Relaxed structures from a DFT study of one Ag atom on free-standing monolayer 1H-MoSe2 with O in place of one Se of the upper face

They can include metastable forms and reference structures, such as a clean host or a free molecule. Learned potentials proposed many of the starting structures, and made any amorphous part.

A slab (AgMo27OSe53, net moment 1 μB), relaxed in r2SCAN+rVV10:
82
Lattice="14.8664 8.5831 0 -14.8664 8.5831 0 0 0 17" pbc="T T F"
Se -0.003 0.001 5.955
Se -4.97 2.869 6.212
Se -1.668 2.86 6.172
Se 1.658 2.857 6.175
Se 4.959 2.869 6.217
Se -9.91 5.721 6.205
Se -6.612 5.728 6.23
Se -3.311 5.72 6.227
Se -0.003 5.726 6.212
Se 3.302 5.718 6.23
Se 6.605 5.727 6.235
Se 9.906 5.722 6.212
Se -11.565 8.598 6.17
Se -8.265 8.59 6.226
Se -4.959 8.586 6.239
Se -1.658 8.582 6.235
Se 1.649 8.581 6.234
Se 4.951 8.583 6.24
Se 8.257 8.589 6.227
Se 11.555 8.597 6.172
Se -6.608 11.446 6.234
Se -3.302 11.446 6.23
Se -0.005 11.436 6.216
Se 3.294 11.444 6.226
Se 6.599 11.444 6.23
Se -1.645 14.301 6.175
Se 1.637 14.299 6.169
Mo -1.555 0.897 7.746
Mo 1.549 0.895 7.755
Mo -0.003 3.788 7.84
Mo -11.588 6.69 7.83
Mo 11.584 6.691 7.84
Mo -0.001 15.376 7.755
Mo -6.614 3.818 7.884
Mo -3.305 3.792 7.86
Mo 3.292 3.79 7.867
Mo 6.603 3.816 7.888
Mo -8.276 6.681 7.879
Mo -4.958 6.673 7.891
Mo -1.653 6.663 7.884
Mo 1.645 6.664 7.884
Mo 4.95 6.672 7.894
Mo 8.269 6.682 7.884
Mo -9.94 9.544 7.864
Mo -6.617 9.54 7.892
Mo -3.303 9.543 7.894
Mo -0.004 9.539 7.888
Mo 3.296 9.542 7.892
Mo 6.608 9.539 7.891
Mo 9.93 9.549 7.86
Mo -4.949 12.408 7.884
Mo -1.637 12.419 7.867
Mo 1.631 12.418 7.864
Mo 4.942 12.408 7.879
O -14.863 8.581 8.805
Se -1.602 2.762 9.496
Se 1.6 2.756 9.488
Se -4.948 2.856 9.534
Se 4.936 2.852 9.535
Se -9.953 5.746 9.52
Se -6.622 5.726 9.542
Se -3.298 5.692 9.536
Se -0.004 5.681 9.526
Se 3.289 5.693 9.539
Se 6.613 5.726 9.546
Se 9.944 5.744 9.526
Se -11.673 8.592 9.478
Se -8.295 8.589 9.536
Se -4.96 8.585 9.549
Se -1.653 8.575 9.545
Se 1.646 8.576 9.546
Se 4.951 8.585 9.55
Se 8.287 8.592 9.536
Se 11.673 8.589 9.496
Se -6.605 11.452 9.546
Se -3.286 11.47 9.539
Se -0.002 11.465 9.535
Se 3.28 11.471 9.536
Se 6.596 11.454 9.542
Se -1.587 14.402 9.488
Se 1.589 14.395 9.478
Ag 14.161 8.986 11.045

A slab (AgMo27OSe53, net moment 1 μB), relaxed in r2SCAN+rVV10:
82
Lattice="14.8664 8.5831 0 -14.8664 8.5831 0 0 0 17" pbc="T T F"
Se -0.001 0.012 5.953
Se -4.967 2.879 6.206
Se -1.662 2.87 6.172
Se 1.66 2.87 6.172
Se 4.964 2.879 6.206
Se -9.909 5.732 6.201
Se -6.61 5.738 6.225
Se -3.307 5.732 6.22
Se -0.001 5.734 6.211
Se 3.305 5.732 6.22
Se 6.607 5.738 6.225
Se 9.907 5.732 6.201
Se -11.563 8.609 6.164
Se -8.263 8.601 6.22
Se -4.956 8.596 6.232
Se -1.654 8.591 6.23
Se 1.651 8.591 6.23
Se 4.954 8.596 6.232
Se 8.261 8.601 6.22
Se 11.561 8.609 6.164
Se -0.001 11.447 6.211
Se -6.604 11.456 6.225
Se -3.299 11.456 6.221
Se 3.296 11.456 6.221
Se 6.602 11.456 6.225
Se -1.64 14.311 6.168
Se 1.638 14.311 6.168
Mo -1.554 0.905 7.747
Mo 1.552 0.905 7.747
Mo -0.001 3.796 7.843
Mo -11.587 6.701 7.827
Mo 11.584 6.701 7.827
Mo -0.001 15.387 7.754
Mo -6.61 3.827 7.878
Mo -3.303 3.805 7.853
Mo 3.301 3.805 7.853
Mo 6.608 3.827 7.878
Mo -8.273 6.692 7.873
Mo -4.955 6.684 7.885
Mo -1.651 6.674 7.88
Mo 1.649 6.674 7.88
Mo 4.953 6.684 7.885
Mo 8.271 6.692 7.873
Mo -9.938 9.557 7.858
Mo -6.614 9.551 7.885
Mo -3.301 9.554 7.887
Mo -0.001 9.55 7.884
Mo 3.299 9.554 7.887
Mo 6.611 9.551 7.885
Mo 9.936 9.557 7.858
Mo -4.947 12.419 7.875
Mo -1.636 12.429 7.861
Mo 1.633 12.429 7.861
Mo 4.945 12.419 7.875
O -0.001 0.009 8.803
Se -1.602 2.765 9.496
Se 1.6 2.765 9.496
Se -4.944 2.866 9.527
Se 4.941 2.866 9.527
Se -6.619 5.737 9.536
Se -3.297 5.704 9.532
Se -0.001 5.695 9.525
Se 3.295 5.704 9.532
Se 6.617 5.737 9.536
Se -9.95 5.756 9.515
Se 9.947 5.756 9.515
Se -11.672 8.603 9.477
Se -8.292 8.601 9.528
Se -4.958 8.596 9.543
Se -1.651 8.587 9.54
Se 1.649 8.587 9.54
Se 4.955 8.596 9.543
Se 8.29 8.601 9.528
Se 11.67 8.603 9.477
Se -6.602 11.464 9.537
Se -3.285 11.481 9.531
Se -0.001 11.476 9.53
Se 3.283 11.481 9.531
Se 6.599 11.464 9.537
Se -1.592 14.406 9.476
Se 1.59 14.406 9.476
Ag 0.003 0.887 11.047

A slab (AgMo27OSe53, net moment 1 μB), relaxed in r2SCAN+rVV10:
82
Lattice="14.8664 8.5831 0 -14.8664 8.5831 0 0 0 17" pbc="T T F"
Ag -0.011 15.07 5.75
Se -0.011 0.023 7.622
Se -4.976 2.873 7.917
Se -1.675 2.861 7.873
Se 1.652 2.861 7.873
Se 4.953 2.873 7.917
Se -9.914 5.727 7.909
Se -6.618 5.73 7.934
Se -3.318 5.723 7.928
Se -0.011 5.732 7.908
Se 3.295 5.723 7.928
Se 6.595 5.731 7.934
Se 9.891 5.727 7.908
Se -11.57 8.609 7.871
Se -8.271 8.593 7.929
Se -4.968 8.587 7.94
Se -1.666 8.583 7.932
Se 1.644 8.583 7.932
Se 4.945 8.587 7.94
Se 8.248 8.594 7.929
Se 11.548 8.609 7.871
Se -6.617 11.449 7.934
Se -3.315 11.445 7.923
Se -0.011 11.431 7.906
Se 3.292 11.445 7.924
Se 6.594 11.449 7.934
Se -1.663 14.299 7.863
Se 1.641 14.299 7.863
Mo -1.564 0.902 9.46
Mo 1.541 0.902 9.46
Mo -0.011 3.794 9.532
Mo -11.592 6.702 9.535
Mo 11.569 6.702 9.535
Mo -0.011 15.382 9.451
Mo -6.619 3.821 9.589
Mo -3.308 3.797 9.567
Mo 3.285 3.797 9.567
Mo 6.596 3.821 9.589
Mo -8.28 6.685 9.584
Mo -4.964 6.675 9.594
Mo -1.66 6.667 9.582
Mo 1.637 6.667 9.582
Mo 4.942 6.675 9.594
Mo 8.257 6.685 9.584
Mo -9.945 9.55 9.567
Mo -6.623 9.543 9.594
Mo -3.312 9.545 9.591
Mo -0.011 9.539 9.585
Mo 3.289 9.545 9.591
Mo 6.601 9.544 9.594
Mo 9.922 9.55 9.567
Mo -4.957 12.413 9.58
Mo -1.644 12.413 9.561
Mo 1.621 12.414 9.561
Mo 4.934 12.413 9.58
O -0.011 0.005 10.464
Se -1.621 2.77 11.179
Se 1.598 2.771 11.179
Se -4.951 2.858 11.236
Se 4.928 2.858 11.236
Se -6.627 5.729 11.247
Se -3.303 5.697 11.239
Se -0.012 5.682 11.223
Se 3.28 5.698 11.239
Se 6.604 5.73 11.247
Se -9.961 5.752 11.223
Se 9.938 5.752 11.223
Se -11.676 8.599 11.18
Se -8.3 8.594 11.239
Se -1.66 8.579 11.243
Se 1.637 8.579 11.244
Se 8.278 8.595 11.239
Se 11.653 8.599 11.18
Se -6.61 11.458 11.245
Se -3.292 11.473 11.234
Se -0.012 11.465 11.231
Se 3.27 11.474 11.235
Se 6.587 11.458 11.245
Se -1.6 14.393 11.17
Se 1.577 14.393 11.171
Se -4.966 8.588 11.25
Se 4.943 8.589 11.25

A slab (AgMo27OSe53, net moment 1 μB), relaxed in r2SCAN+rVV10:
82
Lattice="14.8664 8.5831 0 -14.8664 8.5831 0 0 0 17" pbc="T T F"
Ag -0.002 2.074 5.738
Se -0.001 17.154 7.631
Se -1.669 2.853 7.868
Se 1.667 2.853 7.868
Se 4.967 2.866 7.925
Se -6.612 5.724 7.945
Se -3.314 5.72 7.935
Se -0.001 5.729 7.907
Se 3.312 5.72 7.935
Se 6.609 5.724 7.945
Se -11.563 8.589 7.874
Se -8.263 8.585 7.937
Se -1.656 8.58 7.944
Se 1.654 8.58 7.944
Se 8.261 8.585 7.937
Se 11.56 8.589 7.875
Se -6.604 11.441 7.945
Se -3.3 11.442 7.94
Se -0.001 11.431 7.931
Se 3.297 11.442 7.94
Se 6.602 11.441 7.945
Se 9.897 11.449 7.925
Se -4.959 14.299 7.92
Se -1.635 14.293 7.89
Se 1.632 14.293 7.89
Se 4.957 14.299 7.92
Se -4.958 8.583 7.951
Se 4.956 8.583 7.952
Mo -1.547 0.892 9.452
Mo 1.545 0.892 9.452
Mo -0.001 3.786 9.527
Mo -3.279 15.268 9.542
Mo 3.277 15.268 9.542
Mo -0.001 15.369 9.49
Mo -3.306 3.795 9.582
Mo 3.303 3.795 9.582
Mo -8.274 6.677 9.593
Mo -4.957 6.671 9.604
Mo -1.652 6.659 9.588
Mo 1.65 6.659 9.588
Mo 4.955 6.671 9.604
Mo 8.272 6.677 9.593
Mo -9.94 9.542 9.572
Mo -6.616 9.537 9.604
Mo -3.302 9.538 9.605
Mo -0.001 9.533 9.599
Mo 3.3 9.538 9.605
Mo 6.614 9.537 9.604
Mo 9.938 9.542 9.572
Mo -8.258 12.396 9.599
Mo -4.947 12.404 9.595
Mo -1.637 12.411 9.582
Mo 1.634 12.411 9.582
Mo 4.945 12.404 9.595
Mo 8.256 12.396 9.599
O -0.001 17.163 10.478
Se -1.607 2.764 11.178
Se 1.605 2.764 11.178
Se -3.295 5.694 11.249
Se -0.001 5.669 11.225
Se 3.293 5.694 11.249
Se 9.95 5.743 11.234
Se -11.674 8.595 11.181
Se -8.296 8.587 11.246
Se 8.294 8.587 11.247
Se 11.672 8.595 11.181
Se -9.927 11.432 11.246
Se 9.924 11.433 11.246
Se -0.001 11.456 11.249
Se 4.914 14.327 11.234
Se -1.597 14.383 11.198
Se 1.595 14.383 11.198
Se -6.62 5.723 11.256
Se 6.618 5.723 11.256
Se -4.959 8.582 11.262
Se -1.65 8.567 11.254
Se 1.648 8.567 11.254
Se 4.957 8.582 11.262
Se -6.602 11.449 11.257
Se 6.6 11.449 11.257
Se -3.286 11.464 11.252
Se 3.284 11.464 11.252

A slab (AgMo27OSe53, net moment 1 μB), relaxed in r2SCAN+rVV10:
82
Lattice="14.8664 8.5831 0 -14.8664 8.5831 0 0 0 17" pbc="T T F"
Se 0.002 17.162 5.953
Se 1.665 2.849 6.168
Se -1.662 2.851 6.164
Se -6.607 5.723 6.224
Se -3.305 5.713 6.22
Se 0.002 5.722 6.201
Se 3.309 5.713 6.221
Se 6.612 5.721 6.23
Se -11.563 8.593 6.168
Se -8.26 8.585 6.221
Se -4.955 8.58 6.232
Se -1.653 8.576 6.225
Se 1.656 8.576 6.225
Se 4.956 8.578 6.232
Se 8.261 8.583 6.219
Se 11.563 8.589 6.171
Se -9.901 11.445 6.211
Se -6.602 11.441 6.23
Se -3.298 11.439 6.22
Se 0.002 11.429 6.207
Se 3.299 11.44 6.22
Se 6.605 11.439 6.224
Se 9.903 11.447 6.205
Se -4.953 14.301 6.211
Se -1.642 14.295 6.172
Se 1.643 14.294 6.164
Se 4.96 14.3 6.201
Mo -1.548 0.894 7.747
Mo 0.005 15.371 7.748
Mo 0.002 3.784 7.828
Mo -13.314 9.475 7.755
Mo -3.276 15.27 7.843
Mo 3.283 15.268 7.827
Mo -3.296 3.785 7.857
Mo 3.297 3.786 7.861
Mo -8.27 6.676 7.874
Mo -4.953 6.667 7.884
Mo -1.647 6.658 7.874
Mo 1.651 6.659 7.875
Mo 4.955 6.666 7.887
Mo 8.274 6.677 7.879
Mo -9.935 9.538 7.861
Mo -6.611 9.534 7.887
Mo -3.299 9.536 7.885
Mo 0.003 9.531 7.878
Mo 3.301 9.536 7.885
Mo 6.613 9.534 7.884
Mo 9.932 9.543 7.851
Mo -8.258 12.393 7.883
Mo -4.943 12.402 7.88
Mo -1.632 12.407 7.853
Mo 1.634 12.413 7.858
Mo 4.947 12.403 7.873
Mo 8.26 12.396 7.878
O -14.862 8.58 8.803
Se -1.603 2.759 9.477
Se 1.607 2.76 9.477
Se -6.615 5.72 9.536
Se -3.291 5.687 9.528
Se 0.001 5.675 9.516
Se 3.294 5.689 9.531
Se 6.618 5.721 9.54
Se -11.668 8.587 9.476
Se -8.288 8.583 9.531
Se -4.954 8.578 9.543
Se -1.646 8.569 9.536
Se 1.651 8.57 9.537
Se 4.956 8.58 9.542
Se 8.291 8.588 9.531
Se 11.682 8.59 9.496
Se -9.926 11.43 9.53
Se -6.599 11.446 9.54
Se 6.602 11.448 9.535
Se 9.925 11.433 9.526
Se -3.279 11.462 9.532
Se 0.002 11.456 9.527
Se 3.285 11.465 9.528
Se -4.92 14.321 9.524
Se 4.92 14.323 9.515
Se -1.581 14.4 9.496
Se 1.593 14.391 9.477
Ag 14.081 8.164 11.047

A slab (Mo27OSe53), relaxed in r2SCAN+rVV10:
81
Lattice="14.8664 8.5831 0 -14.8664 8.5831 0 0 0 17" pbc="T T F"
Se 14.865 8.582 6.705
Se -1.663 2.849 6.923
Se 1.659 2.849 6.924
Se -11.57 8.596 6.924
Se 11.566 8.596 6.923
Se -1.639 14.303 6.924
Se 1.636 14.303 6.925
Se -4.963 2.864 6.962
Se 4.96 2.863 6.963
Se -9.909 5.72 6.956
Se -6.609 5.724 6.979
Se -3.307 5.716 6.974
Se -0.002 5.725 6.955
Se 3.303 5.716 6.973
Se 6.606 5.723 6.978
Se 9.906 5.719 6.955
Se -8.265 8.586 6.975
Se -4.957 8.583 6.986
Se -1.656 8.581 6.98
Se 1.652 8.581 6.979
Se 4.953 8.582 6.984
Se 8.261 8.586 6.972
Se -6.607 11.442 6.98
Se -3.3 11.446 6.975
Se -0.002 11.437 6.963
Se 3.297 11.446 6.973
Se 6.603 11.443 6.978
Mo -1.548 0.892 8.513
Mo 1.544 0.891 8.514
Mo -0.002 15.381 8.514
Mo -6.608 3.813 8.633
Mo -3.296 3.789 8.613
Mo -0.002 3.789 8.582
Mo 3.293 3.789 8.613
Mo 6.604 3.813 8.633
Mo -11.586 6.688 8.583
Mo -8.273 6.678 8.629
Mo -4.955 6.669 8.639
Mo -1.65 6.663 8.628
Mo 1.647 6.663 8.628
Mo 4.951 6.669 8.637
Mo 8.269 6.678 8.627
Mo 11.582 6.688 8.582
Mo -9.939 9.541 8.614
Mo -6.615 9.537 8.639
Mo -3.302 9.542 8.639
Mo -0.002 9.538 8.633
Mo 3.298 9.541 8.638
Mo 6.612 9.537 8.637
Mo 9.934 9.541 8.612
Mo -4.949 12.407 8.629
Mo -1.636 12.418 8.615
Mo 1.633 12.417 8.614
Mo 4.945 12.406 8.628
O -0.002 0 9.535
Se -1.611 2.767 10.229
Se 1.607 2.767 10.229
Se -11.667 8.592 10.23
Se 11.662 8.592 10.228
Se -1.595 14.39 10.23
Se 1.591 14.389 10.23
Se 4.937 2.851 10.281
Se -6.617 5.722 10.29
Se -3.294 5.692 10.284
Se -0.002 5.679 10.27
Se 3.29 5.693 10.283
Se 6.614 5.723 10.289
Se 9.945 5.743 10.27
Se -8.292 8.587 10.284
Se -4.957 8.582 10.295
Se -1.65 8.574 10.29
Se 1.647 8.574 10.289
Se 4.954 8.582 10.293
Se 8.288 8.587 10.283
Se 6.6 11.45 10.289
Se 9.926 11.433 10.28
Se -6.604 11.451 10.291
Se -3.286 11.469 10.284
Se -0.001 11.463 10.282
Se 3.283 11.468 10.284
Se 4.918 14.325 10.271
